Relaxed structures from a DFT study of randomly placed interstitial N atoms in Cu (Fm-3m); 12.0 per 100 lattice sites

They can include metastable forms, forms that only their symmetry keeps from distorting, and reference structures, such as a clean host or a free molecule. Many lattices were held, and may come from another functional. Learned potentials proposed many of the starting structures, and made any amorphous part.

A periodic cell (208 Cu and 25 N atoms), relaxed in PBEsol with the lattice free:
233
Lattice="3.6751 -9.1621 9.2138 3.6759 -7.3203 -11.0476 12.8868 5.5045 -0.0024" pbc="T T T"
Cu 5.599 -7.355 -9.263
Cu 7.373 -5.475 -9.339
Cu 9.205 -3.658 -9.256
Cu 14.658 -1.927 -9.255
Cu 11.004 -5.514 -9.226
Cu 12.809 -3.686 -9.217
Cu 16.574 -3.692 -9.123
Cu 5.579 -9.215 -7.5
Cu 11.007 -7.377 -7.484
Cu 14.694 -3.687 -7.471
Cu 7.394 -3.585 -7.463
Cu 12.721 -1.908 -7.492
Cu 7.425 -7.476 -7.429
Cu 3.756 -7.438 -7.449
N 3.719 -5.51 -7.383
Cu 5.56 -5.511 -7.377
N 7.419 -5.531 -7.391
Cu 9.326 -5.503 -7.428
Cu 12.827 -5.54 -7.446
Cu 16.559 -5.534 -7.391
Cu 10.985 -3.699 -7.426
Cu 14.681 0.057 -7.385
Cu 7.505 -9.261 -5.558
Cu 11.009 -9.312 -5.574
N 5.576 -9.205 -5.561
Cu 9.143 -7.437 -5.56
Cu 12.96 -7.314 -5.567
Cu 12.761 -3.866 -5.588
Cu 9.197 -3.713 -5.564
Cu 7.489 -1.931 -5.577
Cu 10.799 -1.862 -5.592
Cu 5.552 -11.16 -5.54
Cu 9.222 -11.053 -5.55
N 11.051 -7.406 -5.538
Cu 5.542 -7.276 -5.466
Cu 16.532 -7.331 -5.531
Cu 14.722 -5.642 -5.549
Cu 7.397 -5.536 -5.524
Cu 10.979 -5.481 -5.549
Cu 5.531 -3.736 -5.46
N 14.75 -3.738 -5.495
Cu 16.6 -3.743 -5.533
N 12.734 -1.909 -5.55
Cu 3.832 -5.509 -5.358
Cu 1.949 -3.639 -5.402
Cu 14.839 -1.857 -5.427
N 14.717 0.023 -5.44
Cu 12.693 0.117 -5.389
Cu 9.242 -12.811 -3.692
Cu 7.437 -11.05 -3.697
Cu 10.938 -11.013 -3.677
N 12.856 -10.953 -3.707
Cu 14.77 -10.906 -3.692
Cu 5.556 -9.201 -3.694
Cu 9.224 -9.231 -3.678
Cu 16.529 -9.101 -3.669
Cu 12.852 -9.037 -3.681
Cu 7.477 -7.481 -3.674
Cu 14.71 -7.322 -3.69
Cu 18.423 -7.303 -3.697
N 7.395 -5.555 -3.663
Cu 16.55 -5.562 -3.679
Cu 11.05 -3.799 -3.65
N 9.022 -0.011 -3.718
N 11.197 1.836 -3.651
Cu 3.704 -7.321 -3.568
Cu 11.019 -7.334 -3.602
Cu 5.451 -5.486 -3.562
Cu 9.318 -5.485 -3.627
Cu 12.867 -5.526 -3.642
Cu 14.738 -3.718 -3.551
Cu 7.299 -3.613 -3.577
Cu 9.038 -1.981 -3.599
N 11.026 -1.893 -3.565
Cu 7.14 0.018 -3.641
Cu 3.733 -3.647 -3.548
Cu 12.99 -1.873 -3.536
Cu 5.481 -1.829 -3.543
Cu 11.127 -0.02 -3.498
Cu 14.815 0.013 -3.498
Cu 13.089 1.871 -3.529
Cu 18.416 -9.058 -1.976
Cu 9.291 -14.624 -1.905
Cu 7.429 -12.784 -1.898
Cu 11.05 -12.827 -1.854
Cu 5.556 -11.089 -1.894
Cu 9.227 -11.009 -1.858
Cu 14.671 -9.124 -1.914
Cu 12.848 -7.298 -1.928
Cu 16.546 -7.289 -1.908
Cu 14.721 -5.473 -1.851
Cu 13.049 3.772 -1.905
Cu 14.68 -12.827 -1.795
Cu 12.845 -10.993 -1.775
Cu 16.471 -10.976 -1.844
N 5.556 -9.161 -1.839
Cu 7.5 -9.195 -1.844
Cu 11.001 -9.166 -1.849
Cu 9.257 -7.373 -1.822
Cu 5.479 -7.245 -1.774
Cu 3.691 -5.474 -1.756
Cu 7.363 -5.536 -1.801
Cu 11.025 -5.482 -1.8
Cu 12.884 -3.696 -1.796
Cu 16.501 -3.665 -1.818
Cu 1.968 -3.613 -1.774
Cu 5.481 -3.626 -1.751
Cu 14.773 -1.854 -1.793
Cu 3.715 -1.79 -1.763
Cu 5.48 0.021 -1.774
Cu 13.007 -0.024 -1.842
Cu 9.174 -3.664 -1.747
Cu 10.984 -1.907 -1.654
Cu 7.275 -1.839 -1.75
Cu 9.077 -0.086 -1.703
Cu 11.093 1.849 -1.668
N 9.125 1.914 -1.741
Cu 7.54 -14.623 -0.189
Cu 16.376 -9.156 -0.201
Cu 9.255 -12.762 -0.096
Cu 14.634 -11.016 -0.057
Cu 12.831 -9.227 -0.06
N 18.401 -9.18 -0.088
Cu 14.768 -7.249 -0.136
Cu 18.429 -7.228 -0.104
Cu 16.588 -5.441 -0.068
Cu 7.405 -10.974 -0.04
Cu 11.039 -10.985 -0.045
Cu 9.228 -9.185 -0.019
Cu 7.44 -7.441 0.027
Cu 3.672 -7.298 0.025
Cu 10.929 -7.316 0.015
N 12.862 -7.287 -0.008
Cu 5.411 -5.483 0.048
N 7.338 -5.511 0.048
Cu 9.281 -5.473 0.03
Cu 12.823 -5.361 -0.004
Cu 14.721 -3.62 -0.04
Cu 12.869 -1.949 0.021
Cu 1.959 -1.83 0.041
Cu 5.504 -1.826 0.041
Cu 3.718 0.009 0.011
Cu 14.837 0.027 0.023
Cu 5.5 1.83 0.013
Cu 12.897 1.849 0.025
Cu 10.918 3.683 0.048
N 12.861 3.71 -0.002
Cu 5.568 -9.121 0.092
Cu 11 -3.659 0.071
Cu 3.712 -3.644 0.052
Cu 7.336 -3.565 0.063
Cu 9.145 -1.851 0.082
Cu 10.931 -0.072 0.084
Cu 7.284 -0.03 0.065
N 12.873 -0.01 0.066
Cu 9.161 1.786 0.156
Cu 14.682 -5.42 1.633
Cu 7.462 -12.734 1.72
Cu 5.571 -11.009 1.703
Cu 9.254 -10.977 1.733
Cu 16.477 -7.184 1.669
Cu 16.57 -3.565 1.701
Cu 12.828 -10.999 1.757
Cu 10.994 -9.158 1.802
Cu 14.518 -9.163 1.799
Cu 7.404 -9.125 1.821
N 16.429 -9.072 1.788
Cu 5.571 -7.296 1.846
Cu 9.216 -7.32 1.842
Cu 3.696 -5.465 1.843
Cu 12.824 -3.602 1.823
Cu 3.724 -1.885 1.822
Cu 7.332 -1.845 1.849
Cu 14.719 -1.762 1.796
Cu 5.521 -0.039 1.808
Cu 12.738 -7.329 1.905
Cu 10.976 -5.44 1.86
Cu 1.888 -3.701 1.863
Cu 5.527 -3.669 1.86
Cu 9.189 -3.638 1.878
Cu 10.986 -1.844 1.876
Cu 9.156 -0.037 1.857
Cu 10.985 1.803 1.882
Cu 7.382 -5.487 1.96
Cu 12.865 -0.003 1.981
N 14.64 -5.461 3.524
Cu 16.538 -5.549 3.534
Cu 7.41 -10.974 3.644
Cu 12.725 -9.162 3.592
Cu 14.55 -7.405 3.586
Cu 12.728 -5.43 3.621
N 16.612 -3.483 3.621
Cu 14.595 -3.424 3.586
Cu 5.525 -1.931 3.63
Cu 9.188 -1.846 3.642
N 5.548 -10.957 3.66
N 9.264 -10.97 3.705
Cu 9.182 -9.026 3.671
Cu 5.702 -8.948 3.746
Cu 10.942 -7.257 3.667
Cu 7.434 -7.238 3.704
Cu 3.725 -7.11 3.669
Cu 5.572 -5.474 3.681
Cu 9.204 -5.463 3.676
Cu 3.721 -3.756 3.658
Cu 7.371 -3.69 3.659
Cu 11.012 -3.616 3.661
Cu 12.801 -1.772 3.673
Cu 11.005 -0.009 3.666
Cu 14.711 0.007 3.668
Cu 9.2 -3.63 5.403
Cu 9.177 -7.262 5.543
Cu 12.67 -7.168 5.469
Cu 3.743 -5.495 5.547
Cu 7.385 -5.466 5.505
Cu 10.966 -5.401 5.483
Cu 12.774 -3.574 5.518
Cu 11.029 -1.785 5.495
Cu 5.642 -10.92 5.632
Cu 7.446 -9.075 5.585
Cu 3.82 -9.005 5.613
Cu 5.626 -7.24 5.575
N 14.718 -3.564 5.637
Cu 14.704 -1.645 5.556
Cu 14.805 -5.439 5.664
Cu 5.645 -9.09 7.362
Cu 3.752 -7.254 7.39
Cu 7.407 -7.287 7.373
Cu 10.875 -7.308 7.439
Cu 9.183 -5.551 7.371
Cu 12.783 -5.349 7.402
Cu 14.687 -3.604 7.53
Cu 3.781 -9.038 9.139

A periodic cell (208 Cu and 25 N atoms), relaxed in PBEsol with the lattice free:
233
Lattice="3.6954 -7.3586 -10.9936 -11.0645 3.6867 -7.3268 7.3684 11.03 -3.6667" pbc="T T T"
Cu -1.805 3.592 -20.216
N -1.871 5.531 -20.189
Cu 0.087 5.493 -20.197
Cu -3.626 3.632 -18.53
Cu -3.731 0.058 -18.388
Cu -1.826 1.845 -18.439
Cu 0.069 3.677 -18.376
Cu 1.865 5.485 -18.385
Cu 0.049 7.282 -18.37
Cu -5.656 -1.846 -18.332
Cu -1.751 5.493 -18.293
Cu -5.649 0.028 -16.631
Cu -1.902 0.036 -16.639
Cu -3.693 1.732 -16.62
Cu 0.079 1.925 -16.587
Cu 3.665 1.939 -16.566
N -3.679 3.689 -16.576
Cu -1.711 3.664 -16.626
Cu 1.871 3.703 -16.559
Cu -3.745 5.526 -16.563
Cu -5.56 -3.744 -16.532
Cu -7.407 -1.88 -16.524
Cu -3.601 -1.919 -16.494
N -0.013 -0.023 -16.515
Cu 5.429 3.674 -16.54
Cu 0.088 5.488 -16.539
Cu 3.661 5.464 -16.549
Cu -1.725 7.22 -16.52
Cu 1.874 7.258 -16.52
Cu 0.117 9.046 -16.536
N -1.822 9.176 -16.459
Cu -7.506 0.067 -14.811
Cu 3.654 3.669 -14.778
Cu -3.658 -3.875 -14.699
Cu 0.067 -3.734 -14.694
Cu -5.575 -2.023 -14.739
Cu 1.852 -1.922 -14.658
N -5.534 -0.038 -14.732
Cu 1.839 1.829 -14.679
Cu 5.475 1.841 -14.654
N -1.735 3.73 -14.656
Cu 0.175 3.667 -14.699
Cu 5.496 5.414 -14.689
Cu 1.88 5.497 -14.698
Cu 0.097 7.301 -14.735
N -3.529 -1.957 -14.63
Cu -1.621 -1.909 -14.625
Cu -3.438 -0.058 -14.626
Cu 0.066 -0.038 -14.563
Cu 3.633 -0.043 -14.61
N -3.641 1.792 -14.616
Cu -1.668 1.778 -14.558
Cu -5.651 1.967 -14.627
Cu 7.358 3.739 -14.578
Cu -1.763 5.619 -14.617
Cu -3.755 7.321 -14.64
Cu 3.623 7.287 -14.643
Cu 1.911 9.067 -14.64
Cu -3.785 3.816 -14.544
Cu -1.852 9.238 -14.537
Cu -1.787 -3.786 -12.954
Cu 5.484 -0.035 -12.958
Cu 0.088 -5.425 -12.894
Cu 1.89 -3.702 -12.856
Cu 3.632 -1.88 -12.874
Cu 3.598 1.735 -12.875
Cu 7.264 1.862 -12.89
Cu -7.475 2.026 -12.883
Cu 5.584 3.709 -12.852
Cu 0.1 -1.897 -12.839
N -7.422 0.024 -12.837
Cu -5.371 -0.036 -12.815
Cu -1.697 -0.023 -12.761
Cu 1.845 -0.048 -12.838
Cu 0.087 1.823 -12.79
Cu 1.767 3.676 -12.802
N 3.679 3.669 -12.847
Cu -5.58 3.768 -12.769
Cu 9.213 3.775 -12.842
Cu 0.078 5.434 -12.776
Cu 7.382 5.548 -12.834
Cu 3.643 5.599 -12.778
Cu -5.671 7.35 -12.777
N -3.728 7.387 -12.77
Cu -1.853 7.37 -12.767
N 0.007 7.363 -12.797
Cu 1.936 7.371 -12.78
Cu 3.691 9.165 -12.753
Cu -3.716 9.32 -12.786
Cu -3.614 -1.95 -12.717
Cu -3.641 1.918 -12.697
Cu -1.775 3.709 -12.711
Cu -3.731 5.451 -12.704
Cu 5.509 7.357 -12.742
Cu -0.03 9.294 -12.703
Cu -1.902 11.07 -12.741
Cu 5.446 -1.924 -11.076
Cu 0.105 -0.053 -11.073
Cu -1.77 1.842 -11.055
Cu 5.408 1.933 -11.052
Cu 7.298 3.718 -11.126
Cu 9.23 5.483 -11.079
Cu 7.334 7.351 -11.081
Cu 1.896 -5.51 -11.012
N -1.812 -3.709 -11.027
Cu 0.122 -3.723 -11.045
Cu 3.65 -3.7 -11.035
Cu 1.873 -1.91 -11.023
Cu -1.796 -1.795 -11.007
Cu -3.511 -0.019 -11.01
Cu 3.541 -0.026 -11.024
N 5.459 0.012 -11.041
Cu 1.854 1.843 -10.98
Cu -3.687 3.702 -10.955
Cu 0.077 3.668 -10.977
Cu -7.424 3.873 -10.987
Cu -1.807 5.492 -11.031
Cu 5.439 5.548 -11.008
Cu 3.659 7.383 -10.979
Cu -3.681 11.056 -10.989
Cu -0.007 11.073 -10.971
Cu -1.862 12.873 -10.979
N -5.414 -0.049 -10.91
Cu -9.329 1.952 -10.9
N -7.398 1.99 -10.919
Cu -5.434 1.952 -10.93
Cu 3.625 3.704 -10.913
Cu -5.568 5.537 -10.936
Cu 1.86 5.533 -10.943
Cu 0.065 7.414 -10.85
Cu -5.556 9.179 -10.946
Cu 1.866 9.231 -10.935
Cu -1.853 9.284 -10.937
Cu -7.456 -0.028 -10.785
Cu -3.732 7.396 -10.84
Cu -7.443 5.571 -9.259
Cu 1.832 -3.723 -9.213
Cu 0.031 -1.986 -9.17
Cu 3.616 -1.827 -9.205
N 7.262 3.678 -9.196
Cu -3.753 5.527 -9.158
Cu -5.569 7.367 -9.172
Cu 1.898 7.392 -9.174
Cu 5.332 7.386 -9.156
Cu -1.826 7.515 -9.182
Cu -3.683 9.244 -9.187
Cu 3.672 9.238 -9.171
Cu 0.019 9.288 -9.186
Cu -1.837 11.061 -9.196
Cu 1.835 11.063 -9.194
Cu -0.004 12.826 -9.189
Cu -1.931 -0.127 -9.081
N 0.057 -0.096 -9.143
Cu 1.957 0.034 -9.143
Cu 5.365 0.057 -9.072
Cu -3.774 1.86 -9.062
N -1.86 1.868 -9.13
Cu 0.148 1.92 -9.136
Cu 3.608 1.88 -9.121
Cu -9.277 3.715 -9.13
Cu -5.517 3.704 -9.135
Cu -1.801 3.715 -9.12
Cu 1.881 3.701 -9.122
Cu 5.314 3.679 -9.128
Cu 0.158 5.514 -9.139
Cu 3.622 5.535 -9.141
N -1.783 5.593 -9.115
Cu 7.149 5.555 -9.131
N 7.237 7.452 -9.143
Cu -5.485 -0.02 -8.991
Cu -7.414 1.868 -9.009
Cu -3.705 7.401 -7.478
Cu 0.059 7.44 -7.499
Cu 3.681 11.055 -7.46
Cu 1.832 -1.771 -7.377
N -7.4 5.467 -7.354
Cu -5.45 5.473 -7.371
Cu 3.643 7.388 -7.423
Cu -1.828 9.282 -7.419
Cu 1.831 9.266 -7.428
Cu -0.008 11.066 -7.394
Cu 1.85 12.83 -7.399
Cu -1.883 -1.828 -7.281
Cu -3.691 -0.003 -7.254
Cu 3.638 0.076 -7.292
Cu -5.535 1.839 -7.289
Cu 5.407 1.845 -7.261
Cu 1.85 1.868 -7.277
Cu -7.38 3.556 -7.288
Cu -3.71 3.653 -7.29
Cu 0.073 3.656 -7.275
Cu 3.626 3.664 -7.281
Cu 1.85 5.482 -7.323
Cu 5.403 5.525 -7.28
Cu 5.523 9.267 -7.344
Cu 0.011 0.025 -7.223
Cu -1.821 1.854 -7.206
Cu -1.807 5.425 -7.208
Cu 7.33 7.416 -7.201
N -0.012 7.343 -5.571
Cu -1.857 7.352 -5.554
Cu 1.78 -3.496 -5.517
Cu -0.025 -1.662 -5.456
Cu -1.844 0.047 -5.48
Cu 1.795 0.095 -5.481
Cu -3.665 1.837 -5.506
Cu 0 1.85 -5.465
Cu 3.631 1.879 -5.468
Cu -5.47 3.593 -5.487
Cu -1.818 3.622 -5.462
Cu 1.814 3.645 -5.475
Cu -3.661 5.385 -5.51
Cu 0.003 5.385 -5.466
Cu 3.634 5.382 -5.453
Cu 1.836 7.349 -5.515
N 3.701 7.324 -5.493
Cu 3.668 9.197 -5.489
Cu 7.368 9.239 -5.482
N 3.663 11.055 -5.508
Cu 5.619 11.057 -5.523
Cu 5.617 7.373 -5.448
Cu 5.585 9.245 -3.77
Cu -1.808 1.843 -3.685
Cu 1.79 1.871 -3.652
Cu -0.009 3.64 -3.653
Cu 3.637 3.652 -3.653
Cu -0.011 0.058 -3.645
Cu 1.8 5.432 -3.638
Cu 3.657 7.294 -3.555
Cu -0.012 1.842 -1.852
Cu 1.773 3.668 -1.85
Cu 3.655 5.44 -1.884
Cu 0.009 0.019 -0.026

A periodic cell (208 Cu and 25 N atoms), relaxed in PBEsol with the lattice free:
233
Lattice="-0.012 7.3703 11 -0.0089 -11.0352 7.3196 14.7488 0.0008 -0.0166" pbc="T T T"
Cu 7.332 -0.016 0.021
Cu 14.721 -1.823 1.708
Cu 11.131 -1.858 1.818
Cu 7.277 -1.845 1.83
Cu 1.809 -0.021 1.837
Cu 5.544 -0.027 1.843
Cu 12.889 0.007 1.822
N 9.187 -1.916 1.886
Cu 3.668 -1.813 1.857
Cu 9.217 0.082 1.96
Cu 7.399 -3.696 3.527
Cu 1.749 -5.476 3.643
Cu 14.678 -3.753 3.645
Cu 11.094 -3.692 3.636
Cu 3.64 -3.623 3.646
Cu 1.93 -1.788 3.645
Cu 5.49 -1.783 3.624
Cu 12.801 -1.835 3.633
N 14.74 -1.814 3.625
Cu 0.002 0.122 3.633
Cu 5.506 1.799 3.64
Cu 12.923 1.815 3.613
Cu 3.682 0.008 3.662
Cu 7.341 0.009 3.659
Cu 11.083 -0.008 3.652
Cu 1.843 1.818 3.663
Cu 9.212 1.784 3.663
Cu 5.432 -5.5 3.76
Cu 9.263 -1.837 3.778
Cu 1.842 -3.681 5.345
Cu 1.683 -7.293 5.377
Cu 7.444 -5.515 5.444
Cu 14.623 -5.524 5.419
N 7.472 -3.661 5.433
Cu 12.811 -3.714 5.448
Cu 5.44 -3.59 5.375
Cu 3.696 -1.761 5.439
Cu 12.898 0.024 5.445
Cu 3.681 1.806 5.447
Cu 7.323 1.793 5.368
Cu 11.084 1.754 5.377
Cu 5.517 3.638 5.439
N 7.41 -7.38 5.456
Cu 12.882 -7.358 5.502
Cu 5.468 -7.289 5.504
Cu 9.363 -7.339 5.496
Cu 3.665 -5.487 5.477
Cu 11.103 -5.515 5.485
Cu 9.389 -3.708 5.494
Cu 11.072 -1.849 5.478
Cu 14.692 -1.771 5.475
Cu 7.379 -1.741 5.462
Cu 5.519 -0.013 5.46
Cu 9.22 -0.028 5.453
Cu 1.88 0.058 5.462
Cu 0.032 1.815 5.458
Cu 1.801 3.603 5.461
Cu 14.552 -3.78 7.21
N 9.27 -10.98 7.305
Cu 11.199 -11.009 7.314
Cu 1.678 -9.356 7.312
N 3.696 -9.316 7.33
Cu 12.907 -9.209 7.326
Cu 9.284 -9.074 7.348
N 1.781 -7.363 7.295
Cu 11.101 -7.35 7.321
Cu 14.597 -7.367 7.303
Cu 3.778 -7.306 7.331
Cu 12.832 -5.551 7.295
Cu 1.821 -5.509 7.282
Cu 9.304 -5.515 7.349
Cu 11.062 -3.689 7.326
N 1.864 -3.645 7.262
Cu 12.758 -1.855 7.309
Cu 9.256 -1.848 7.321
Cu 1.926 -1.668 7.285
Cu 5.517 -1.72 7.332
N 14.657 -1.725 7.326
Cu 7.404 -0.116 7.321
Cu 11.048 -0.142 7.296
Cu 3.713 0.038 7.293
Cu 0.057 0.158 7.347
Cu 1.877 1.829 7.293
Cu 5.43 1.84 7.28
N 7.348 1.813 7.298
Cu 9.203 1.786 7.337
Cu 13.006 1.756 7.346
Cu 0.13 3.588 7.317
Cu 3.664 3.551 7.28
Cu 7.365 3.74 7.342
Cu 5.616 -9.243 7.401
Cu 7.38 -7.36 7.418
Cu 5.541 -5.576 7.369
Cu 7.56 -3.694 7.444
Cu 3.713 -3.636 7.354
N 5.568 -3.648 7.376
N 11.056 1.75 7.365
N 12.993 3.766 7.378
Cu 10.982 3.81 7.464
Cu 9.258 -7.329 9.044
Cu 3.713 1.871 9.044
Cu 11.11 -9.212 9.146
Cu 14.696 -9.227 9.133
Cu 12.89 -7.399 9.104
Cu 3.704 -5.542 9.06
Cu 11.086 -5.506 9.119
Cu 11.048 -1.854 9.143
Cu 1.876 0.043 9.094
Cu 5.574 -0.017 9.125
Cu 3.67 -9.278 9.244
Cu 7.353 -9.195 9.197
Cu 1.759 -7.422 9.231
Cu 5.551 -7.376 9.163
Cu 14.652 -5.665 9.175
Cu 7.405 -5.532 9.172
N 14.689 -3.764 9.241
Cu 9.285 -3.669 9.166
Cu 12.77 -3.706 9.171
Cu 3.727 -1.793 9.167
Cu 7.43 -1.822 9.159
Cu 9.238 -0.058 9.175
Cu 12.866 0.018 9.187
Cu 7.411 1.822 9.232
Cu 14.728 1.874 9.181
Cu 1.779 3.684 9.172
Cu 5.547 3.697 9.188
Cu 9.207 3.672 9.195
Cu 3.626 5.496 9.248
Cu 7.341 5.465 9.199
Cu 14.716 5.517 9.204
Cu 11.097 5.55 9.223
Cu 1.903 -3.632 9.266
Cu 5.603 -3.631 9.289
Cu 14.659 -1.76 9.289
Cu 11.04 1.828 9.284
Cu 12.899 3.717 9.295
Cu 11.175 -7.352 10.837
Cu 3.671 -7.479 10.947
N 3.61 -5.525 10.945
Cu 9.215 -5.409 10.936
Cu 7.423 -3.657 10.948
Cu 11.068 -3.666 10.946
Cu 9.22 -1.854 10.935
Cu 3.787 -0.052 10.931
Cu 7.414 -0.018 10.926
Cu 11.05 -0.042 10.901
Cu 5.631 1.83 10.883
N 3.661 1.955 10.923
Cu 9.216 5.418 10.888
Cu 7.246 -7.361 10.983
Cu 14.72 -7.43 10.958
N 9.171 -7.329 10.951
Cu 1.674 -5.58 11.02
Cu 5.585 -5.502 10.971
Cu 12.908 -5.522 10.971
Cu 3.69 -3.583 11.01
Cu 5.583 -1.806 10.962
Cu 12.855 -1.838 10.992
N 1.784 -0.008 11.019
Cu 14.615 0.048 11.003
Cu 9.227 1.833 10.974
Cu 12.901 1.869 10.993
Cu 1.685 1.994 11.043
Cu 7.372 3.672 10.965
Cu 11.08 3.676 10.985
Cu 14.695 3.726 11.005
Cu 3.63 3.854 11.035
Cu 1.762 5.523 11.006
Cu 5.521 5.527 11.016
Cu 12.89 5.546 11.01
Cu 3.613 7.189 10.987
Cu 14.668 7.34 10.987
Cu 14.698 -3.662 11.128
Cu 1.838 -1.906 11.056
Cu 13.02 -7.375 12.723
Cu 9.223 -3.662 12.666
Cu 5.61 -3.635 12.684
Cu 3.725 -1.805 12.712
Cu 7.406 -1.792 12.727
N 11.069 -7.27 12.786
Cu 3.602 -5.556 12.801
Cu 7.33 -5.515 12.781
Cu 14.712 -5.536 12.819
Cu 11.114 -5.361 12.774
Cu 1.714 -3.669 12.831
Cu 12.927 -3.66 12.824
Cu 11.109 -1.948 12.777
Cu 14.671 -1.816 12.829
Cu 5.604 -0.031 12.751
Cu 9.142 0 12.765
N 11.045 -0.026 12.834
Cu 12.963 0.009 12.825
Cu 7.478 1.848 12.776
Cu 11.092 1.917 12.798
Cu 14.668 1.894 12.832
Cu 9.249 3.565 12.784
Cu 12.874 3.695 12.789
Cu 5.501 3.806 12.844
Cu 9.103 -7.281 12.905
Cu 1.721 0.055 12.942
Cu 3.542 1.936 12.916
N 5.559 1.89 12.877
Cu 1.767 3.745 12.866
Cu 7.421 0.014 14.532
Cu 5.598 -5.643 14.641
Cu 3.454 -3.664 14.64
N 5.555 -3.65 14.617
Cu 7.403 -3.62 14.614
N 9.282 -3.626 14.586
Cu 14.681 -3.643 14.649
N 3.542 -1.756 14.62
Cu 5.592 -1.673 14.593
Cu 9.287 -1.697 14.63
Cu 14.642 0.036 14.642
Cu 9.297 1.844 14.617
Cu 12.876 1.867 14.631
N 3.575 -5.578 14.66
Cu 9.149 -5.563 14.718
Cu 1.64 -5.513 14.683
Cu 12.937 -5.375 14.701
Cu 11.212 -3.647 14.665
Cu 1.614 -1.81 14.683
Cu 12.926 -1.821 14.669
Cu 3.576 0.157 14.699
Cu 11.119 0.025 14.752
Cu 1.671 -3.704 16.501
Cu 9.256 -3.615 16.462
Cu 12.918 -3.645 16.5
Cu 7.336 -1.91 16.526
Cu 3.651 -1.839 16.481
Cu 11.141 -1.789 16.501
Cu 14.638 -1.827 16.481
Cu 5.582 -3.732 16.56
